Relaxed surfaces of SmMnSbO (P4/nmm)

Miller indices refer to the conventional cell with roughly a = 4.2 Å, c = 9.7 Å. A slab's termination, or an adsorbate's site, needn't be the most stable one. Unless it was free, the lattice is the bulk crystal's, which may come from another functional.

A (102) slab (8 Mn, 8 O, 8 Sb and 8 Sm atoms), relaxed in r2SCAN:
32
Lattice="4.1399 0 0 0 12.6126 0 0 0 26.3903" pbc="T T F"
Mn 1.035 10.553 7.832
Sb 1.035 7.853 7.932
O 1.035 4.134 7.973
Sm 3.105 4.957 8.612
Sb 3.105 12.015 8.626
Sm 1.035 2.055 8.829
Mn 3.105 9.226 9.084
O 3.105 2.861 9.472
Mn 1.035 7.884 10.662
O 1.035 1.581 11.036
Sb 1.035 5.211 11.293
Sm 1.035 11.98 11.698
Sm 3.105 2.379 11.766
Sb 3.105 9.213 11.846
O 3.105 0.182 12.441
Mn 3.105 6.574 12.404
O 1.035 11.456 13.948
Mn 1.035 5.063 13.989
Sb 1.035 2.423 14.546
Sm 1.035 9.257 14.623
Sm 3.105 12.269 14.691
Sb 3.105 6.427 15.1
O 3.105 10.056 15.353
Mn 3.105 3.753 15.73
O 1.035 8.778 16.919
Mn 1.035 2.411 17.308
Sm 3.105 9.582 17.56
Sm 1.035 6.68 17.778
Sb 1.035 12.234 17.766
O 3.105 7.504 18.418
Sb 3.105 3.784 18.461
Mn 3.105 1.084 18.561

A (101) slab (6 Mn, 6 O, 6 Sb and 6 Sm atoms), relaxed in r2SCAN:
24
Lattice="4.1399 0 0 0 10.3761 0 0 0 26.3518" pbc="T T F"
Sb 1.035 6.316 7.506
Mn 3.105 7.744 8.249
O 1.035 2.972 8.665
Sm 3.105 3.995 8.99
Mn 1.035 7.339 10.049
Sm 1.035 1.291 10.089
O 3.105 2.236 10.48
Sb 3.105 9.046 10.695
Sb 1.035 5.048 11.585
Mn 3.105 6.728 12.156
O 1.035 1.526 12.344
Sm 3.105 2.528 12.763
Sm 1.035 9.964 13.59
O 3.105 0.589 14.009
Mn 1.035 5.763 14.197
Sb 3.105 7.444 14.768
Sb 1.035 3.445 15.658
O 1.035 10.256 15.873
Sm 3.105 0.824 16.264
Mn 3.105 5.153 16.304
Sm 1.035 8.497 17.363
O 3.105 9.519 17.688
Mn 1.035 4.747 18.104
Sb 3.105 6.175 18.847

A (102) slab (12 Mn, 12 O, 12 Sb and 12 Sm atoms), relaxed in r2SCAN with the first 16 atoms held:
48
Lattice="4.1399 0 0 0 12.6126 0 0 0 32.6361" pbc="T T F"
Mn 1.035 5.139 13.976
O 1.035 11.445 13.976
Sb 1.035 2.455 14.384
Sm 3.105 12.258 14.683
Sm 1.035 9.274 14.83
Sb 3.105 6.464 15.129
Mn 3.105 3.78 15.537
O 3.105 10.086 15.537
Mn 1.035 2.421 17.099
O 1.035 8.728 17.099
Sb 1.035 12.35 17.507
Sm 3.105 9.541 17.806
Sm 1.035 6.556 17.953
Sb 3.105 3.746 18.252
Mn 3.105 1.063 18.66
O 3.105 7.369 18.66
Mn 1.035 10.542 7.83
O 1.035 4.134 7.949
Sb 1.035 7.854 7.97
Sm 3.105 4.961 8.592
Sb 3.105 12.006 8.615
Sm 1.035 2.04 8.778
Mn 3.105 9.229 9.133
O 3.105 2.85 9.422
Mn 1.035 7.91 10.702
O 1.035 1.548 10.981
Sb 1.035 5.219 11.279
Sm 3.105 2.351 11.693
Sm 1.035 11.946 11.7
Sb 3.105 9.215 11.914
O 3.105 0.165 12.429
Mn 3.105 6.573 12.41
O 1.035 6.036 20.207
Mn 1.035 12.241 20.226
Sb 1.035 9.599 20.722
Sm 1.035 3.85 20.943
Sm 3.105 6.867 20.936
Sb 3.105 0.982 21.358
O 3.105 4.652 21.655
Mn 3.105 10.904 21.934
O 1.035 3.351 23.214
Mn 1.035 9.584 23.504
Sm 3.105 4.161 23.858
Sm 1.035 1.24 24.044
Sb 1.035 6.808 24.021
O 3.105 2.067 24.688
Sb 3.105 10.959 24.666
Mn 3.105 8.271 24.806
